Relaxed structures from a DFT study of the Al-rich antiphase boundary on (1 0 0) with displacement vector 1/2[1 -1 1] in CsCl-type ScAl

They can include metastable forms and reference structures, such as a clean host or a free molecule. Learned potentials proposed many of the starting structures, and made any amorphous part.

The faulted cell (Al12Sc10), relaxed in r2SCAN:
{"group": "P-1", "cell": {"a": 3.37, "b": 3.37, "c": 37.362, "alpha": 90.0, "beta": 90.0, "gamma": 90.0}, "sites": [["Al", "2i", 0.0001, 0.9999, 0.4551], ["Al", "2i", 0.0003, 0.9997, 0.2686], ["Al", "2i", 0.0003, 0.9998, 0.3643], ["Al", "2i", 0.4995, 0.5002, 0.8643], ["Al", "2i", 0.4995, 0.5002, 0.7686], ["Al", "2i", 0.4997, 0.5, 0.9551], ["Sc", "1a", 0, 0, 0], ["Sc", "1h", 0.5, 0.5, 0.5], ["Sc", "2i", 0.0005, 0.9998, 0.0902], ["Sc", "2i", 0.0006, 0.9998, 0.1825], ["Sc", "2i", 0.4997, 0.5002, 0.5902], ["Sc", "2i", 0.4998, 0.5003, 0.6825]]}
